Relaxed structures from a DFT study of these cases:
- an O vacancy with added F near the interface of Al2O3 on GaN(0001)
- an O vacancy near the interface of Al2O3 on GaN(0001)

They can include metastable forms and reference structures, such as a clean host or a free molecule. Learned potentials proposed many of the starting structures, and made any amorphous part.

A periodic cell (Al52FGa75H4N75O79, net moment 1 μB), relaxed in r2SCAN:
286
Lattice="11.4785 0 0 -0.4415 11.47 0 -0.3313 -0.3754 23.6772" pbc="T T T"
N 2.557 4.017 0.021
N 8.763 2.467 0.125
N 10.97 4.793 0.126
N 7.887 5.508 0.067
N 0.811 10.082 0.065
N 6.557 0.176 0.237
N 0.354 1.692 0.181
N 4.785 6.281 0.225
N 6.991 8.56 0.167
N 3.92 9.364 0.213
N 1.706 7.065 0.256
N 10.069 7.827 0.289
N 9.171 10.897 0.291
Ga 2.182 2.217 0.648
Ga 5.174 1.49 0.66
Ga 7.372 3.749 0.672
Ga 4.317 4.475 0.734
Ga 2.562 10.644 0.73
Ga 8.316 0.74 0.845
Ga 10.499 3.018 0.761
Ga 1.254 5.236 0.766
Ga 9.601 6.007 0.805
Ga 6.588 6.76 0.793
Ga 3.496 7.578 0.833
Ga 0.361 8.353 0.835
Ga 5.687 9.832 0.824
Ga 10.985 11.343 0.788
Ga 8.713 9.087 0.879
N 2.123 2.209 2.648
N 5.196 1.446 2.662
N 10.514 2.976 2.721
N 7.406 3.733 2.682
N 4.315 4.492 2.711
N 1.242 5.264 2.728
N 2.552 10.629 2.707
N 10.965 11.379 2.738
N 8.297 0.696 2.779
N 9.626 6.019 2.762
N 6.547 6.793 2.754
N 3.446 7.566 2.771
N 0.365 8.328 2.774
N 8.738 9.094 2.81
N 5.661 9.858 2.768
Ga 3.439 0.944 3.327
Ga 0.37 1.702 3.344
Ga 5.649 3.217 3.325
Ga 2.558 3.975 3.347
Ga 6.517 0.189 3.363
Ga 8.738 2.487 3.365
Ga 10.959 4.751 3.377
Ga 7.856 5.499 3.365
Ga 4.775 6.272 3.355
Ga 1.682 7.038 3.39
Ga 10.07 7.804 3.391
Ga 6.971 8.574 3.409
Ga 3.88 9.362 3.368
Ga 0.807 10.114 3.391
Ga 9.191 10.888 3.391
N 6.515 0.184 5.315
N 3.421 0.939 5.293
N 0.346 1.694 5.308
N 8.737 2.47 5.325
N 5.641 3.226 5.289
N 2.537 3.984 5.311
N 10.943 4.749 5.335
N 7.849 5.516 5.319
N 4.759 6.29 5.312
N 1.663 7.039 5.34
N 10.061 7.807 5.341
N 3.867 9.357 5.323
N 0.783 10.104 5.338
N 9.181 10.881 5.343
N 6.966 8.59 5.353
Ga 5.181 1.451 5.942
Ga 4.31 4.501 5.922
Ga 11.388 -0.084 5.981
Ga 8.283 0.682 5.961
Ga 2.099 2.203 5.966
Ga 10.505 2.964 5.972
Ga 7.4 3.739 5.954
Ga 1.221 5.261 5.986
Ga 9.61 6.024 5.968
Ga 6.527 6.797 5.955
Ga 3.429 7.567 5.951
Ga 0.342 8.319 5.984
Ga 8.744 9.091 5.977
Ga 5.632 9.874 5.961
Ga 2.542 10.632 5.964
N -0.087 -0.104 7.932
N 8.277 0.663 7.913
N 5.163 1.452 7.887
N 2.082 2.199 7.925
N 10.502 2.95 7.929
N 7.397 3.738 7.903
N 4.301 4.511 7.863
N 9.597 6.018 7.916
N 6.529 6.811 7.899
N 3.416 7.569 7.899
N 0.336 8.304 7.933
N 8.755 9.08 7.923
N 5.622 9.882 7.907
N 2.525 10.625 7.909
N 1.204 5.259 7.952
Ga 8.722 2.447 8.539
Ga 5.615 3.233 8.51
Ga 2.559 3.98 8.537
Ga 4.757 6.294 8.498
Ga 6.967 8.614 8.524
Ga 3.854 9.358 8.54
Ga 6.493 0.204 8.565
Ga 3.412 0.927 8.571
Ga 0.329 1.662 8.614
Ga 10.893 4.743 8.582
Ga 7.835 5.525 8.564
Ga 1.665 7.053 8.583
Ga 10.058 7.781 8.599
Ga 0.781 10.075 8.6
Ga 9.181 10.869 8.572
N 5.593 3.258 10.433
N 4.762 6.314 10.418
N 6.448 0.26 10.513
N 3.373 0.921 10.516
N 8.706 2.447 10.47
N 2.576 3.981 10.487
N 10.855 4.736 10.546
N 7.8 5.531 10.521
N 10.056 7.744 10.548
N 6.966 8.667 10.451
N 3.837 9.372 10.473
N 0.787 10.008 10.548
N 9.191 10.87 10.508
N 0.306 1.623 10.593
N 1.678 7.03 10.56
Ga 7.358 3.719 11.044
Ga 1.2 5.217 11.011
Ga 10.44 2.921 11.139
Ga 4.339 4.559 11.098
Ga 6.494 6.867 11.077
Ga 3.469 7.588 11.095
Ga 8.751 9.099 11.111
Ga 5.608 9.927 11.076
Ga 8.255 0.662 11.168
Ga 5.093 1.537 11.19
Ga 2.084 2.21 11.154
Ga 2.513 10.608 11.192
Ga 9.521 6.009 11.3
Ga 0.321 8.24 11.282
Ga -0.537 11.255 11.271
H 8.305 0.555 12.692
O 1.07 5.03 12.834
O 6.58 7.369 12.836
O 4.64 2.031 12.944
O 7.236 3.367 12.855
O 3.866 7.526 12.887
O 9.051 8.927 12.927
O 5.311 9.999 12.887
O 1.789 2.448 12.961
O 10.325 3.019 13.05
O 4.684 4.791 12.953
O -0.266 10.622 13.02
O 2.52 10.831 13.062
O 9.035 6.099 13.154
O 0.211 7.835 13.179
Al 8.137 7.632 13.689
Al 5.54 3.339 13.782
Al 0.47 3.567 13.757
Al 5.3 8.376 13.817
Al 8.644 2.909 13.876
Al 3.976 6.106 13.945
Al 0.795 6.351 13.972
Al 4.099 10.851 13.957
Al 10.549 9.182 14.085
Al 1.054 11.187 14.247
Al 2.88 2.38 14.388
O 8.527 1.304 14.672
O 2.388 6.23 14.783
O 0.229 0.892 14.871
O -0.293 5.173 14.856
O 6.958 8.601 14.854
O 5.399 0.508 14.992
Al 9.354 5.703 14.966
O 4.229 9.393 14.971
O 4.106 3.528 15.069
O 5.074 6.87 15.053
O 9.663 7.607 15.113
O 2.939 0.751 15.165
O 6.632 2.972 15.198
O 8.937 3.992 15.18
O 0.656 9.722 15.238
O 9.395 10.242 15.197
Al 10.023 0.51 15.261
O 1.383 3.124 15.258
Al 6.914 1.162 15.555
O 7.507 5.93 15.655
Al 7.936 9.625 15.953
Al 6.49 7.309 16.134
Al 7.413 4.208 16.285
Al 0.536 1.94 16.388
Al 4.359 0.875 16.546
Al 2.357 6.537 16.54
O 7.146 11.072 16.497
O 10.245 1.464 16.725
Al -0.138 4.972 16.696
Al 4.037 9.151 16.663
Al 4.225 3.91 16.817
O 2.507 8.278 16.838
O 9.725 5.769 16.932
O 0.702 6.437 16.948
Al 0.968 9.297 16.924
Al 9.652 7.58 17.059
O 7.982 8.254 17.083
O 6.047 1.448 17.181
F 1.316 0.619 17.284
O 5.313 8.063 17.343
O 5.868 4.474 17.356
O 3.233 5.295 17.42
O 10.777 8.925 17.448
O 3.942 10.744 17.441
O 3.621 2.345 17.455
O 0.147 3.414 17.476
O 8.466 3.791 17.752
Al 7.047 0.343 18.022
Al 9.472 2.396 17.989
O 1.548 9.914 18.557
O 8.436 1.092 18.685
Al 9.102 5.301 18.693
O 9.717 7.163 18.964
Al 5.1 7.696 19.064
Al 10.31 9.36 19.124
Al 5.916 4.634 19.166
O 5.899 10.751 19.224
Al 1.507 0.068 19.312
Al 3.245 2.37 19.277
O -0.648 11.07 19.339
Al 0.418 3.255 19.422
O 10.782 4.906 19.369
Al 2.963 5.488 19.39
O 4.707 6.03 19.425
O 1.686 6.735 19.436
O 3.749 8.797 19.429
O 8.701 10.098 19.392
Al 4.099 10.615 19.356
O 1.481 1.797 19.46
O 10.38 2.244 19.49
O 2.232 3.934 19.518
O 3.508 0.545 19.635
Al 9.818 0.518 19.682
O 4.9 3.278 19.724
O 7.556 5.188 19.704
Al 1.926 8.5 19.675
Al -0.171 6.628 19.762
O 6.52 8.099 19.948
Al 7.123 9.695 19.875
O 0.09 8.508 20.107
O 1.181 11.11 21.203
O 9.316 0.63 21.426
O 6.757 2.07 21.389
O 0.512 3.591 21.356
O 3.051 5.291 21.393
O 4.028 10.584 21.373
O 3.443 2.316 21.486
O 10.783 6.297 21.52
O 2.047 8.606 21.506
Al 3.202 0.439 21.623
Al 5.285 2.962 21.552
O 8.963 3.871 21.603
O 5.834 4.796 21.602
Al 7.619 5.143 21.637
Al 2.247 3.717 21.725
O 8.036 6.926 21.736
O 7.244 9.77 21.65
O 4.867 7.657 21.78
O 10.037 9.259 21.79
Al 0.489 9.559 21.79
Al 8.377 2.144 21.905
Al 10.617 4.513 21.901
Al 6.652 8.079 21.892
Al 4.52 5.924 22.043
Al 3.672 8.987 22.029
Al 9.655 7.516 22.128
Al 8.776 10.476 22.143
H 0 1.303 22.836
H 6.253 -0.234 22.892
H 1.398 6.724 22.912
N 3.119 0.525 23.634
N 5.281 2.872 23.662

A periodic cell (Al52FGa75H4N75O79, charge -1), relaxed in r2SCAN:
286
Lattice="11.4785 0 0 -0.4415 11.47 0 -0.3313 -0.3754 23.6772" pbc="T T T"
N 7.882 5.503 0.04
N 0.815 10.098 0.045
N 8.757 2.463 0.112
N 2.541 4.013 0.093
N 10.972 4.792 0.118
N 6.556 0.179 0.233
N 0.354 1.694 0.193
N 4.767 6.27 0.162
N 1.7 7.068 0.247
N 6.984 8.559 0.151
N 3.924 9.372 0.18
N 10.066 7.836 0.283
N 9.173 10.897 0.29
Ga 5.177 1.493 0.676
Ga 2.176 2.199 0.706
Ga 7.372 3.744 0.673
Ga 2.566 10.633 0.741
Ga 8.316 0.738 0.85
Ga 10.491 3.015 0.764
Ga 4.331 4.475 0.75
Ga 1.238 5.25 0.8
Ga 9.595 6.01 0.796
Ga 6.573 6.755 0.766
Ga 3.5 7.58 0.806
Ga 0.36 8.366 0.828
Ga 5.686 9.832 0.819
Ga 10.985 11.343 0.8
Ga 8.705 9.087 0.879
N 5.196 1.444 2.669
N 2.121 2.203 2.677
N 10.513 2.974 2.719
N 7.407 3.731 2.676
N 4.317 4.492 2.715
N 1.237 5.266 2.743
N 9.623 6.018 2.749
N 6.54 6.789 2.728
N 3.446 7.566 2.747
N 2.551 10.625 2.709
N 10.964 11.378 2.743
N 8.297 0.695 2.779
N 0.364 8.334 2.765
N 8.733 9.093 2.804
N 5.658 9.858 2.758
Ga 3.442 0.937 3.345
Ga 5.651 3.217 3.334
Ga 6.516 0.186 3.369
Ga 0.363 1.7 3.362
Ga 8.737 2.487 3.371
Ga 2.558 3.977 3.36
Ga 10.95 4.751 3.383
Ga 7.849 5.501 3.356
Ga 4.771 6.276 3.353
Ga 1.682 7.047 3.388
Ga 10.068 7.805 3.387
Ga 6.964 8.571 3.4
Ga 3.879 9.359 3.367
Ga 0.807 10.115 3.401
Ga 9.188 10.886 3.396
N 6.518 0.177 5.319
N 3.427 0.931 5.305
N 0.35 1.689 5.321
N 8.744 2.466 5.328
N 5.646 3.218 5.296
N 2.541 3.976 5.319
N 10.943 4.743 5.335
N 7.848 5.513 5.308
N 4.759 6.286 5.306
N 1.664 7.038 5.335
N 10.061 7.804 5.336
N 6.962 8.585 5.342
N 3.867 9.354 5.317
N 0.786 10.103 5.344
N 9.185 10.878 5.344
Ga 4.317 4.495 5.924
Ga 6.529 6.792 5.947
Ga 3.432 7.565 5.946
Ga 11.391 -0.089 5.994
Ga 8.287 0.677 5.965
Ga 5.187 1.441 5.957
Ga 2.108 2.193 5.981
Ga 10.512 2.958 5.984
Ga 7.409 3.734 5.953
Ga 1.225 5.254 5.982
Ga 9.61 6.017 5.961
Ga 0.344 8.317 5.983
Ga 8.74 9.088 5.97
Ga 5.63 9.866 5.964
Ga 2.547 10.624 5.98
N -0.084 -0.106 7.948
N 8.282 0.661 7.916
N 5.168 1.438 7.903
N 2.096 2.183 7.943
N 10.518 2.943 7.944
N 7.412 3.731 7.901
N 4.31 4.501 7.865
N 1.21 5.247 7.946
N 9.599 6.007 7.906
N 6.531 6.807 7.888
N 3.418 7.569 7.888
N 0.337 8.305 7.932
N 8.743 9.084 7.914
N 5.613 9.875 7.909
N 2.528 10.621 7.926
Ga 8.734 2.442 8.544
Ga 5.632 3.224 8.505
Ga 2.566 3.969 8.538
Ga 4.755 6.296 8.482
Ga 6.955 8.61 8.521
Ga 6.503 0.189 8.572
Ga 3.421 0.914 8.609
Ga 0.345 1.654 8.636
Ga 10.899 4.744 8.584
Ga 7.832 5.525 8.558
Ga 1.671 7.044 8.562
Ga 10.046 7.78 8.565
Ga 3.847 9.351 8.562
Ga 0.786 10.074 8.615
Ga 9.182 10.868 8.577
N 5.634 3.241 10.427
N 4.751 6.315 10.395
N 6.942 8.658 10.448
N 6.476 0.234 10.519
N 8.74 2.441 10.48
N 2.594 3.964 10.49
N 7.793 5.534 10.515
N 1.681 7.012 10.525
N 10.028 7.747 10.501
N 3.817 9.354 10.5
N 9.191 10.867 10.517
N 3.399 0.901 10.574
N 0.34 1.613 10.631
N 10.866 4.743 10.56
N 0.79 10.006 10.57
Ga 7.396 3.717 11.043
Ga 1.221 5.21 11.009
Ga 10.48 2.921 11.136
Ga 4.374 4.549 11.054
Ga 6.468 6.859 11.075
Ga 3.457 7.56 11.114
Ga 8.728 9.087 11.076
Ga 5.59 9.913 11.108
Ga 8.271 0.655 11.184
Ga 5.15 1.516 11.19
Ga 2.12 2.203 11.2
Ga 0.306 8.21 11.199
Ga 9.514 6.029 11.286
Ga 2.511 10.588 11.271
Ga -0.538 11.235 11.3
H 8.315 0.61 12.717
O 1.158 5.031 12.842
O 6.456 7.385 12.834
O 7.371 3.369 12.87
O 4.837 4.792 12.862
O 3.773 7.42 12.924
O 8.944 8.883 12.896
O 5.185 10.003 12.894
O 4.836 1.975 12.966
O 1.893 2.514 13.021
O 0.091 7.708 13.012
O 10.441 3.01 13.072
O 8.943 6.095 13.121
O -0.359 10.586 13.057
O 2.448 10.797 13.171
Al 5.676 3.357 13.717
Al 8.001 7.618 13.67
Al 0.558 3.592 13.783
Al 5.143 8.387 13.835
Al 8.791 2.909 13.87
Al 0.832 6.393 13.921
Al 3.987 5.952 13.984
Al 10.425 9.04 14.024
Al 4.087 11.015 14.048
Al 0.991 10.815 14.334
Al 2.943 2.479 14.471
O 8.732 1.354 14.75
O -0.293 5.241 14.815
O 2.366 6.208 14.822
Al 9.313 5.743 14.9
O 6.886 8.617 14.868
O 5.772 0.331 15.037
O 4.097 3.852 14.959
O 0.453 9.209 15.05
O 4.146 9.442 15
O 0.463 0.663 15.143
O 3.473 0.953 15.101
O 5.02 6.848 15.082
O 9.577 7.594 15.072
O 6.63 2.987 15.231
O 8.98 4.017 15.181
O 9.372 10.201 15.162
O 1.384 3.088 15.347
Al 10.172 0.429 15.361
Al 7.139 1.179 15.608
O 7.484 5.937 15.601
Al 7.911 9.63 15.944
Al 6.447 7.309 16.125
F 1.815 10.695 16.169
Al 7.469 4.224 16.292
Al 4.663 0.895 16.488
Al 0.676 1.903 16.601
Al -0.206 5.018 16.616
Al 2.359 6.504 16.569
O 7.378 11.122 16.635
Al 4.37 4.051 16.717
Al 4.002 9.207 16.698
O 10.391 1.358 16.842
Al 1 9.264 16.794
O 9.694 5.829 16.924
O 2.53 8.222 16.902
Al 9.635 7.629 17.021
O 0.726 6.361 17.063
O 7.962 8.258 17.08
O 6.264 1.496 17.219
O 3.91 2.433 17.256
O 5.954 4.576 17.381
O 5.296 8.08 17.351
O 10.798 8.943 17.421
O -0.063 3.493 17.481
O 3.266 5.267 17.452
O 4.099 10.81 17.505
O 8.537 3.802 17.763
Al 9.66 2.468 17.997
Al 7.216 0.403 18.119
O 1.591 1.421 18.11
O 1.589 9.87 18.561
Al 9.077 5.361 18.677
O 8.56 1.232 18.789
Al 3.3 2.333 18.905
O 9.719 7.207 18.966
Al 5.09 7.701 19.066
Al 10.337 9.356 19.094
Al 1.591 -0.001 19.221
Al 5.911 4.653 19.208
O 2.153 3.698 19.326
O 5.97 10.844 19.305
O -0.58 11.063 19.312
Al 0.343 3.485 19.378
O 10.728 4.954 19.432
Al 2.954 5.34 19.38
O 8.738 10.135 19.388
Al 4.142 10.691 19.375
O 10.631 2.201 19.516
O 4.68 6.034 19.461
O 1.714 6.66 19.509
O 3.786 8.842 19.467
O 3.432 0.644 19.626
Al 1.961 8.467 19.648
Al 9.911 0.531 19.699
O 4.82 3.29 19.677
O 7.562 5.206 19.707
Al -0.167 6.671 19.772
O 6.525 8.111 19.936
Al 7.16 9.697 19.869
O 0.112 8.502 20.086
O 1.6 -0.246 21.167
O 0.569 3.642 21.314
O 3.071 5.135 21.313
O 4.009 10.652 21.347
O 9.356 0.644 21.431
O 6.745 2.091 21.353
Al 5.251 2.95 21.542
O 5.834 4.778 21.539
O 10.799 6.318 21.535
O 2.052 8.675 21.478
O 3.431 2.306 21.59
O 8.984 3.859 21.583
Al 7.629 5.138 21.641
O 7.275 9.761 21.645
Al 3.19 0.482 21.683
O 8.046 6.928 21.726
O 4.857 7.656 21.755
O 10.059 9.279 21.769
Al 0.497 9.611 21.766
Al 8.364 2.139 21.897
Al 2.259 3.653 21.882
Al 10.631 4.528 21.905
Al 6.656 8.077 21.885
Al 4.505 5.907 21.97
Al 3.685 9.02 21.993
Al 9.661 7.534 22.127
Al 8.793 10.487 22.146
H 0.006 1.293 22.849
H 6.256 -0.222 22.888
H 1.362 6.718 22.903
N 3.112 0.521 23.665
N 5.281 2.873 23.66

A periodic cell (Al52FGa75H4N75O79, charge -1), relaxed in r2SCAN:
286
Lattice="11.4785 0 0 -0.4415 11.47 0 -0.3313 -0.3754 23.6772" pbc="T T T"
N 5.622 3.253 -0.002
N 7.894 5.508 0.047
N 0.822 10.101 0.047
N 8.77 2.465 0.127
N 2.554 4.011 0.097
N 10.982 4.793 0.103
N 6.563 0.185 0.239
N 0.363 1.694 0.199
N 4.773 6.274 0.152
N 1.709 7.072 0.247
N 6.989 8.564 0.155
N 3.931 9.379 0.18
N 10.074 7.837 0.299
N 9.178 10.89 0.315
Ga 5.184 1.493 0.683
Ga 2.181 2.202 0.713
Ga 7.389 3.749 0.678
Ga 2.57 10.635 0.743
Ga 10.505 3.022 0.763
Ga 4.338 4.486 0.754
Ga 1.243 5.253 0.791
Ga 9.61 6.009 0.795
Ga 6.578 6.759 0.761
Ga 3.509 7.584 0.801
Ga 0.369 8.37 0.831
Ga 5.692 9.837 0.82
Ga 10.992 11.343 0.805
Ga 8.325 0.74 0.857
Ga 8.709 9.082 0.891
N 5.2 1.45 2.672
N 2.129 2.209 2.682
N 10.522 2.981 2.72
N 7.412 3.737 2.68
N 4.323 4.5 2.717
N 1.244 5.273 2.738
N 6.544 6.795 2.726
N 3.453 7.572 2.745
N 2.558 10.63 2.711
N 10.973 11.382 2.748
N 8.302 0.698 2.786
N 9.631 6.021 2.75
N 0.373 8.34 2.769
N 8.739 9.093 2.814
N 5.663 9.863 2.76
Ga 3.447 0.942 3.347
Ga 5.655 3.223 3.333
Ga 6.52 0.19 3.369
Ga 0.369 1.705 3.36
Ga 8.745 2.493 3.366
Ga 2.562 3.986 3.357
Ga 10.959 4.757 3.381
Ga 7.856 5.509 3.351
Ga 4.777 6.284 3.353
Ga 1.69 7.053 3.388
Ga 10.077 7.808 3.386
Ga 6.968 8.575 3.401
Ga 3.884 9.364 3.368
Ga 0.815 10.12 3.405
Ga 9.196 10.888 3.395
N 6.519 0.181 5.319
N 3.429 0.937 5.307
N 0.355 1.696 5.317
N 8.747 2.473 5.322
N 5.646 3.225 5.295
N 2.544 3.987 5.317
N 10.95 4.753 5.334
N 7.854 5.522 5.303
N 4.762 6.296 5.307
N 1.671 7.048 5.338
N 10.071 7.811 5.336
N 6.968 8.591 5.344
N 3.87 9.361 5.32
N 0.795 10.11 5.349
N 9.193 10.882 5.343
Ga 8.292 0.68 5.949
Ga 7.411 3.743 5.939
Ga 4.318 4.505 5.921
Ga 6.534 6.798 5.944
Ga -0.081 -0.082 5.991
Ga 5.188 1.447 5.953
Ga 2.111 2.204 5.974
Ga 10.517 2.967 5.971
Ga 1.229 5.267 5.983
Ga 9.616 6.027 5.955
Ga 3.437 7.574 5.952
Ga 0.35 8.326 5.988
Ga 8.748 9.092 5.968
Ga 5.634 9.867 5.963
Ga 2.554 10.631 5.986
N -0.076 -0.094 7.944
N 8.286 0.662 7.896
N 5.167 1.442 7.902
N 2.096 2.201 7.935
N 10.518 2.955 7.928
N 7.41 3.742 7.885
N 4.306 4.515 7.862
N 1.21 5.268 7.949
N 9.603 6.023 7.9
N 6.534 6.813 7.885
N 3.423 7.582 7.899
N 0.341 8.32 7.939
N 8.754 9.087 7.914
N 5.618 9.871 7.91
N 2.536 10.63 7.938
Ga 6.509 0.187 8.549
Ga 8.731 2.446 8.506
Ga 5.628 3.234 8.485
Ga 2.56 3.986 8.534
Ga 7.84 5.533 8.543
Ga 4.761 6.306 8.486
Ga 6.969 8.611 8.517
Ga 3.41 0.933 8.608
Ga 0.345 1.673 8.622
Ga 10.896 4.755 8.57
Ga 1.675 7.066 8.573
Ga 10.056 7.787 8.58
Ga 3.853 9.359 8.579
Ga 0.791 10.089 8.622
Ga 9.188 10.874 8.562
N 8.722 2.439 10.432
N 5.622 3.248 10.406
N 4.766 6.324 10.403
N 6.97 8.65 10.446
N 6.484 0.215 10.491
N 2.577 3.995 10.488
N 10.855 4.751 10.54
N 7.806 5.535 10.497
N 1.684 7.049 10.54
N 10.045 7.751 10.525
N 3.83 9.365 10.531
N 9.201 10.877 10.499
N 3.37 0.938 10.577
N 0.329 1.647 10.613
N 0.797 10.036 10.581
Ga 7.395 3.72 10.989
Ga 4.36 4.559 11.032
Ga 1.204 5.247 10.989
Ga 5.157 1.496 11.135
Ga 10.444 2.932 11.097
Ga 6.495 6.854 11.076
Ga 3.47 7.56 11.147
Ga 8.75 9.103 11.083
Ga 5.623 9.897 11.091
Ga 8.275 0.661 11.151
Ga 2.086 2.253 11.223
Ga 0.314 8.252 11.232
Ga 9.512 6.025 11.299
Ga 2.518 10.62 11.277
Ga -0.537 11.283 11.28
H 8.351 0.637 12.682
O 7.352 3.392 12.816
O 1.032 5.16 12.813
O 6.547 7.342 12.839
O 4.971 1.826 12.922
O 4.741 4.695 12.87
O 3.834 7.349 12.942
O 8.994 8.961 12.91
O 5.335 9.921 12.913
O 1.721 2.686 13.021
O 10.298 3.04 13.022
O 8.964 6.1 13.141
O 0.134 7.893 13.093
O -0.321 10.756 13.055
O 2.546 10.829 13.19
Al 5.679 3.297 13.562
Al 0.311 3.764 13.729
Al 8.102 7.655 13.683
Al 8.688 2.876 13.865
Al 0.764 6.486 13.941
Al 5.232 8.238 13.854
Al 3.929 5.856 14.048
Al 4.201 10.812 13.967
Al 10.469 9.22 14.06
Al 1.019 11.162 14.336
Al 2.579 2.762 14.571
O 8.454 1.324 14.733
O -0.402 5.305 14.756
O 2.303 6.272 14.819
O 6.903 8.525 14.893
O 3.797 3.992 15.027
Al 9.239 5.699 14.978
O 4.262 9.344 15.012
O 0.224 0.779 15.144
O 2.752 1.153 15.111
O 5.042 6.738 15.092
O 9.573 7.612 15.081
O 0.469 9.547 15.117
O 5.247 0.474 15.214
O 6.385 3.074 15.161
O 8.917 3.929 15.217
O 9.271 10.237 15.209
Al 9.944 0.487 15.381
O 1.018 3.317 15.373
Al 6.814 1.238 15.629
O 7.494 5.848 15.716
Al 7.829 9.605 15.997
Al 6.456 7.219 16.16
F 2.179 10.654 16.221
Al 3.884 0.689 16.441
Al 7.397 4.074 16.378
Al -0.149 4.884 16.534
Al 0.472 1.893 16.608
Al 2.362 6.469 16.586
O 7.064 11.046 16.59
Al 4.374 3.99 16.718
Al 4.029 9.177 16.723
Al 1.041 9.323 16.815
O 10.173 1.391 16.863
O 9.754 5.792 16.918
O 2.526 8.2 16.9
Al 9.659 7.6 16.993
O 0.751 6.226 17.064
O 7.978 8.23 17.115
O 6.671 1.871 17.249
O 3.934 2.335 17.293
O 5.914 4.568 17.423
O 5.296 8.026 17.368
O 10.848 8.888 17.416
O 3.279 5.232 17.489
O -0.111 3.446 17.573
O 4.106 10.802 17.562
O 1.51 1.234 17.91
O 8.534 3.833 17.851
Al 7.181 0.487 18.096
Al 9.545 2.435 18.116
O 1.599 9.867 18.556
Al 9.106 5.371 18.677
O 8.55 1.145 18.918
Al 3.48 2.371 19.024
O 9.75 7.194 18.969
Al 5.094 7.693 19.093
Al 10.326 9.289 19.086
Al 1.565 -0.002 19.192
Al 5.943 4.672 19.232
O 2.182 3.62 19.331
O 5.955 10.912 19.319
O -0.581 10.999 19.329
Al 0.334 3.455 19.401
Al 2.949 5.319 19.375
O 8.746 10.082 19.412
Al 4.143 10.695 19.399
O 10.722 4.93 19.523
O 4.685 6.027 19.507
O 1.72 6.646 19.514
O 3.786 8.835 19.481
O 3.398 0.658 19.61
O 10.643 2.143 19.565
O 4.902 3.28 19.716
O 7.574 5.252 19.732
Al 1.961 8.458 19.653
Al 9.932 0.467 19.752
Al -0.152 6.654 19.793
Al 7.139 9.755 19.878
O 6.518 8.156 19.95
O 0.124 8.489 20.097
O 1.595 -0.241 21.167
O 0.588 3.623 21.325
O 3.077 5.116 21.306
O 3.996 10.662 21.344
O 6.762 2.062 21.398
O 9.395 0.625 21.485
O 2.055 8.678 21.483
O 3.462 2.303 21.58
Al 5.294 2.948 21.61
O 8.985 3.852 21.59
O 5.853 4.773 21.563
O 10.82 6.332 21.563
Al 3.177 0.482 21.695
Al 7.646 5.15 21.65
O 8.053 6.945 21.739
O 7.263 9.79 21.662
O 4.863 7.661 21.761
O 10.066 9.273 21.79
Al 0.495 9.612 21.761
Al 8.389 2.125 21.909
Al 2.272 3.64 21.889
Al 10.639 4.53 21.87
Al 4.512 5.908 21.95
Al 6.663 8.096 21.883
Al 3.688 9.023 21.992
Al 9.671 7.536 22.144
Al 8.796 10.471 22.174
H 6.27 -0.211 22.895
H 0.012 1.291 22.855
H 1.364 6.727 22.904
N 3.117 0.526 23.669
